Relaxed point defects in K2TeSe2 (Cmc21)

Each is one defect in a periodic cell, named by the atoms that it adds and removes. Nearby atoms may have rearranged, and its site needn't be the most stable one. Unless it was free, the lattice is the bulk crystal's, which may come from another functional.

Se in place of one K atom (K19Se21Te10, charge -1), relaxed in r2SCAN+rVV10:
50
Lattice="0 -10.4219 0 -7.8043 0 7.6966 -11.7065 -5.211 -7.6966" pbc="T T T"
Te -11.483 -7.438 -5.267
K -11.706 -14.351 -5.08
K -7.847 -9.393 -4.904
Se -9.7 -12.051 -3.754
Se -5.868 -12.103 -3.84
Se -13.527 -6.761 -3.827
Se -9.603 -6.635 -3.744
Se -13.737 -12.181 -3.638
K -11.783 -9.709 -2.709
K -15.538 -14.872 -2.532
K -7.722 -4.326 -2.547
Te -3.977 -2.849 -1.668
Te -11.702 -13.375 -1.579
Te -7.801 -8.099 -1.571
Te -15.553 -8.126 -1.531
K -11.661 -6.316 -1.067
K -15.68 -11.515 -1.001
K -7.764 -11.508 -1.032
K -3.869 -6.352 -1.033
Se -17.505 -14.081 0.014
Se -1.945 -9.007 -0.042
Se -17.472 -8.874 0.017
Se -9.742 -8.885 -0.036
Se -13.606 -8.843 0.047
Se -5.87 -8.818 0.034
Se -5.762 -3.662 0.04
Se -9.731 -3.61 0.04
Se -13.59 -3.666 0.066
Se -1.963 -2.926 0.051
Se -1.38 -5.115 0.629
K -11.695 -11.316 1.244
K -15.531 -6.066 1.269
K -7.762 -6.065 1.278
K -4.019 -0.758 1.339
Te -15.674 -12.786 2.288
Te -11.689 -7.574 2.274
Te -7.78 -2.4 2.318
Te -3.897 -7.607 2.381
K -7.783 -9.402 2.814
K -11.632 -4.196 2.766
K -3.728 -4.208 2.79
Se -9.744 -6.885 3.866
Se -13.602 -6.83 3.871
Se -5.861 -6.833 3.9
Se -5.803 -1.725 3.883
Se -9.693 -1.603 3.876
K -11.72 -9.626 5.09
K -7.86 -4.493 5.327
Te -7.788 -8.157 6.195
K -7.504 -1.04 6.593

Se in place of one K atom (K19Se21Te10, charge -3), loosely relaxed in r2SCAN+rVV10:
50
Lattice="0 -10.4219 0 -7.8043 0 7.6966 -11.7065 -5.211 -7.6966" pbc="T T T"
Se -11.987 -10.878 -6.385
Te -11.633 -7.46 -5.325
K -11.62 -14.413 -5.049
K -7.911 -9.415 -4.879
Se -13.266 -11.688 -4.577
Se -5.976 -12.127 -3.861
Se -5.836 -6.841 -3.821
Se -13.592 -6.687 -3.841
Se -9.711 -6.695 -3.699
Se -9.738 -12.189 -3.437
K -15.613 -14.785 -2.604
K -11.686 -9.601 -2.575
K -7.77 -4.304 -2.452
Te -12.631 -13.127 -1.836
Te -7.858 -8.075 -1.566
Te -15.639 -7.961 -1.626
Te -3.78 -2.696 -1.56
K -3.795 -6.197 -1.13
K -7.717 -11.51 -0.966
K -11.72 -6.038 -1.009
K -15.646 -11.462 -0.907
Se -17.595 -14.181 -0.113
Se -2.032 -9 -0.122
Se -17.467 -8.819 0.014
Se -9.75 -8.84 0.031
Se -5.858 -8.825 0.039
Se -13.613 -8.804 0.109
Se -5.707 -3.628 0.055
Se -1.748 -3.889 0.166
Se -13.791 -3.675 0.284
Se -9.612 -3.509 0.385
K -11.775 -11.428 1.137
K -15.649 -6.084 1.307
K -7.724 -6.085 1.311
K -3.967 -0.886 1.339
Te -3.828 -7.615 2.046
Te -11.757 -7.589 2.208
Te -7.908 -2.625 2.209
Te -15.847 -12.74 2.356
K -7.75 -9.507 2.839
K -3.892 -4.122 2.782
K -11.681 -4.172 2.917
Se -9.757 -6.871 3.833
Se -5.595 -6.83 3.843
Se -9.72 -1.617 3.871
Se -5.747 -1.65 4.091
K -11.815 -9.651 5.018
K -7.72 -4.518 5.166
Te -7.853 -8.208 6.122
K -7.82 -1.18 6.63

Se in place of one K atom (K19Se21Te10, charge -2, atomic moments summing to 0.6 μB), relaxed in r2SCAN+rVV10:
50
Lattice="0 -10.4219 0 -7.8043 0 7.6966 -11.7065 -5.211 -7.6966" pbc="T T T"
Se -12.515 -10.805 -6.565
Te -11.544 -7.415 -5.307
K -11.653 -14.391 -5.061
K -7.841 -9.409 -4.899
Se -13.435 -11.709 -4.515
Se -5.869 -12.146 -3.789
Se -5.803 -6.847 -3.801
Se -13.543 -6.694 -3.842
Se -9.724 -12.065 -3.657
Se -9.629 -6.711 -3.665
K -15.583 -14.782 -2.574
K -11.708 -9.575 -2.596
K -7.815 -4.293 -2.473
Te -12.484 -13.116 -1.868
Te -3.912 -2.811 -1.674
Te -7.817 -8.083 -1.561
Te -15.624 -7.957 -1.611
K -3.745 -6.251 -1.087
K -7.786 -11.522 -0.995
K -15.572 -11.425 -0.957
K -11.684 -6.075 -1.016
Se -2.006 -9.054 -0.076
Se -17.55 -14.04 -0.032
Se -17.453 -8.821 0.017
Se -9.732 -8.85 0.007
Se -5.738 -3.69 -0.001
Se -5.848 -8.899 0.084
Se -13.59 -8.803 0.108
Se -13.729 -3.673 0.195
Se -1.849 -3.554 0.287
Se -9.599 -3.522 0.366
K -11.718 -11.418 1.155
K -15.604 -6.076 1.305
K -7.772 -6.113 1.324
K -3.967 -0.941 1.333
Te -3.971 -7.67 2.072
Te -11.739 -7.617 2.232
Te -7.904 -2.654 2.22
Te -15.724 -12.772 2.312
K -11.65 -4.231 2.839
K -4.002 -4.143 2.829
K -7.755 -9.531 2.868
Se -9.741 -6.916 3.872
Se -5.685 -6.864 3.875
Se -9.67 -1.679 3.911
Se -5.729 -1.642 4.086
K -11.757 -9.656 5.049
K -7.78 -4.479 5.224
Te -7.856 -8.186 6.17
K -7.699 -1.117 6.645

Se in place of one K atom (K19Se21Te10, charge -4, atomic moments summing to 0.6 μB), loosely relaxed in r2SCAN+rVV10:
50
Lattice="0 -10.4219 0 -7.8043 0 7.6966 -11.7065 -5.211 -7.6966" pbc="T T T"
Se -11.731 -10.801 -6.379
Te -11.723 -7.386 -5.347
K -11.68 -14.306 -5.051
K -7.961 -9.415 -4.878
Se -13.114 -11.483 -4.561
Se -5.899 -12.122 -3.875
Se -5.85 -6.86 -3.818
Se -9.782 -6.65 -3.775
Se -13.656 -6.621 -3.836
Se -9.649 -12.198 -3.445
K -15.657 -14.799 -2.581
K -11.586 -9.507 -2.572
K -7.76 -4.344 -2.466
Te -12.793 -12.982 -1.928
Te -7.898 -8.131 -1.588
Te -15.645 -7.963 -1.637
Te -3.758 -2.777 -1.531
K -3.8 -6.257 -1.063
K -11.702 -5.955 -1.044
K -15.748 -11.456 -0.878
K -7.675 -11.523 -0.949
Se -17.606 -14.222 -0.086
Se -2.041 -9.015 -0.122
Se -17.49 -8.803 0.037
Se -9.741 -8.877 0.087
Se -13.628 -8.78 0.09
Se -5.817 -8.747 0.146
Se -1.697 -3.983 0.114
Se -5.719 -3.664 0.054
Se -13.741 -3.697 0.257
Se -9.608 -3.558 0.358
K -11.773 -11.458 1.079
K -15.644 -6.073 1.295
K -7.731 -6.128 1.301
K -3.987 -0.88 1.328
Te -3.851 -7.696 2.125
Te -11.77 -7.594 2.194
Te -7.906 -2.637 2.213
Te -15.773 -12.753 2.363
K -3.878 -4.167 2.769
K -7.749 -9.516 2.851
K -11.675 -4.193 2.91
Se -9.779 -6.895 3.843
Se -5.663 -6.873 3.88
Se -9.734 -1.649 3.862
Se -5.792 -1.674 4.058
K -11.835 -9.647 5.04
K -7.704 -4.554 5.164
Te -7.846 -8.227 6.131
K -7.853 -1.2 6.628

Se in place of one Te atom (K20Se21Te9, charge -2), loosely relaxed in r2SCAN+rVV10:
50
Lattice="0 -10.4219 0 -7.8043 0 7.6966 -11.7065 -5.211 -7.6966" pbc="T T T"
K -11.69 -11.269 -6.423
Te -11.681 -7.547 -5.398
K -7.783 -9.384 -4.925
K -11.716 -14.54 -4.747
Se -13.769 -12.104 -3.903
Se -13.645 -6.777 -3.884
Se -5.82 -12.068 -3.815
Se -9.698 -12.044 -3.831
Se -9.75 -6.801 -3.807
Se -5.843 -6.819 -3.838
K -15.531 -14.667 -2.572
K -11.802 -9.738 -2.55
K -7.914 -4.318 -2.529
Te -7.837 -8.105 -1.631
Te -15.645 -7.901 -1.611
Te -3.837 -2.873 -1.586
Se -11.956 -13.407 -1.504
K -7.776 -11.487 -1.063
K -15.521 -11.402 -1.071
K -3.887 -6.269 -1.12
K -11.743 -6.217 -1.063
Se -9.761 -8.859 -0.057
Se -5.899 -8.821 -0.052
Se -5.799 -3.664 -0.061
Se -17.573 -13.937 0.03
Se -17.494 -8.788 0.031
Se -1.938 -8.819 0.033
Se -13.641 -3.673 0.057
Se -1.917 -3.579 0.05
Se -13.566 -8.861 0.171
Se -9.634 -3.345 0.298
K -11.698 -11.392 1.159
K -7.875 -6.068 1.247
K -15.606 -6.027 1.274
K -3.987 -0.823 1.313
Te -11.778 -7.65 2.219
Te -3.998 -7.464 2.177
Te -7.866 -2.588 2.184
Te -15.571 -12.756 2.258
K -7.783 -9.478 2.787
K -11.652 -4.21 2.799
K -3.947 -4.111 2.797
Se -5.887 -6.77 3.825
Se -9.764 -6.857 3.89
Se -9.66 -1.646 3.878
Se -5.623 -1.604 4.205
K -11.66 -9.613 5.078
K -7.774 -4.35 5.114
Te -7.845 -8.061 6.105
K -7.741 -1.021 6.667

Se in place of one Te atom (K20Se21Te9, charge -1, atomic moments summing to 0.7 μB), relaxed in r2SCAN+rVV10:
50
Lattice="0 -10.4219 0 -7.8043 0 7.6966 -11.7065 -5.211 -7.6966" pbc="T T T"
K -11.689 -11.26 -6.425
Te -11.698 -7.53 -5.403
K -7.78 -9.364 -4.927
K -11.682 -14.549 -4.785
Se -13.696 -12.112 -3.821
Se -5.843 -12.061 -3.824
Se -9.715 -12.043 -3.819
Se -13.627 -6.772 -3.84
Se -9.754 -6.826 -3.815
Se -5.834 -6.807 -3.836
K -15.615 -14.753 -2.589
K -11.76 -9.659 -2.553
K -7.861 -4.356 -2.557
Te -7.813 -8.104 -1.592
Te -15.669 -7.969 -1.632
Te -3.884 -2.889 -1.57
Se -11.814 -13.366 -1.431
K -7.771 -11.487 -1.078
K -15.572 -11.415 -1.065
K -3.876 -6.287 -1.082
K -11.695 -6.211 -1.059
Se -17.564 -13.965 0.042
Se -13.613 -14.039 -0.017
Se -9.734 -8.857 -0.015
Se -17.522 -8.802 0.013
Se -5.87 -8.801 -0.01
Se -1.914 -8.841 0.033
Se -5.823 -3.665 -0.017
Se -1.945 -3.579 0.034
Se -13.621 -8.779 0.095
Se -9.709 -3.435 0.189
K -11.722 -11.312 1.202
K -7.846 -6.07 1.265
K -15.6 -6.04 1.255
K -3.943 -0.832 1.303
Te -11.759 -7.596 2.229
Te -7.887 -2.482 2.19
Te -15.606 -12.736 2.276
Te -3.92 -7.503 2.259
K -7.78 -9.447 2.792
K -11.682 -4.19 2.8
K -3.903 -4.134 2.788
Se -9.769 -6.876 3.89
Se -5.845 -6.787 3.851
Se -9.717 -1.632 3.851
Se -5.76 -1.672 4.054
K -11.681 -9.604 5.093
K -7.802 -4.369 5.102
Te -7.821 -8.083 6.116
K -7.773 -1.047 6.643

One K vacancy (K39Se40Te20, charge -1), relaxed in r2SCAN+rVV10:
99
Lattice="-7.8043 10.4219 7.6966 -7.8043 -10.4219 -7.6966 -3.9022 -5.211 15.3931" pbc="T T T"
K -7.803 -9.178 -5.04
Se -9.798 -6.859 -3.725
Se -5.813 -6.874 -3.722
K -7.803 -4.405 -2.67
Te -7.805 -8.092 -1.584
Te -11.694 -2.872 -1.576
Te -3.907 -2.867 -1.579
K -11.731 -6.25 -1.018
Se -9.757 -3.586 0.021
Se -5.851 -3.558 0.017
Se -13.636 -3.541 0.035
Se -9.731 -8.761 0.067
K -7.793 -6.035 1.25
K -11.701 -0.833 1.272
K -3.901 -0.83 1.272
Te -11.693 -7.548 2.315
Te -7.8 -2.326 2.259
Te -11.736 2.847 2.338
Te -3.874 2.849 2.337
K -7.813 -9.339 2.823
K -11.706 -4.152 2.778
K -3.906 -4.147 2.783
K -7.806 1.061 2.777
Se -9.733 -12.048 3.883
Se -13.634 -6.822 3.897
Se -9.765 -6.799 3.897
Se -5.833 -6.821 3.869
Se -13.671 -1.593 3.894
Se -9.729 -1.638 3.877
Se -5.876 -1.622 3.878
Se -1.933 -1.623 3.901
Se -9.76 3.587 3.9
Se -5.843 3.576 3.908
K -15.607 -4.367 5.123
K -7.782 -4.359 5.116
K -7.799 6.051 5.113
K -11.688 -9.655 5.22
K -11.71 0.821 5.169
K -3.881 0.819 5.175
Te -11.702 -2.863 6.117
Te -3.899 -2.865 6.138
Te -7.799 2.362 6.116
Te -7.838 -8.05 6.173
Te -11.702 -13.287 6.282
K -11.713 -6.241 6.637
K -15.62 -1.019 6.643
K -7.815 -1.019 6.644
K -11.69 4.186 6.649
Se -9.774 -3.56 7.731
Se -13.636 -3.534 7.733
Se -9.731 1.67 7.746
Se -9.777 6.868 7.727
Se -13.652 -8.786 7.754
Se -9.757 -8.771 7.76
Se -5.832 -3.54 7.751
Se -13.684 1.648 7.755
Se -5.882 1.643 7.751
K -15.592 -6.012 8.998
K -7.804 -6.002 9.002
K -11.705 -0.796 8.963
K -3.893 -0.802 8.983
K -7.801 4.422 8.957
Te -11.704 -7.508 9.941
Te -15.599 -2.29 9.979
Te -7.803 -2.29 9.98
Te -11.709 2.905 9.955
Te -7.799 8.154 9.99
K -15.544 -9.385 10.486
K -7.882 -9.39 10.486
K -11.708 -4.143 10.491
K -7.811 1.086 10.516
K -3.911 -4.149 10.561
Se -5.836 -6.864 11.577
Se -13.632 -6.822 11.581
Se -9.78 -6.81 11.579
Se -13.675 -1.601 11.593
Se -9.734 -1.611 11.59
Se -5.868 -1.601 11.575
Se -9.773 3.617 11.553
K -15.593 -4.366 12.791
K -7.808 -4.369 12.784
K -11.696 0.857 12.816
Te -11.703 -2.88 13.824
Te -7.761 2.365 13.86
K -11.713 -6.269 14.308
K -11.704 4.176 14.328
K -15.699 -1.036 14.41
K -7.722 -1.029 14.403
Se -17.521 -3.66 15.424
Se -13.647 -3.564 15.414
Se -9.763 -3.58 15.411
Se -5.892 -3.641 15.421
Se -13.688 1.644 15.447
Se -9.723 1.665 15.444
Se -9.776 6.862 15.444
K -11.698 -0.824 16.662
Te -11.698 2.88 17.66
Se -9.765 3.577 19.276
K -11.714 4.163 22.015
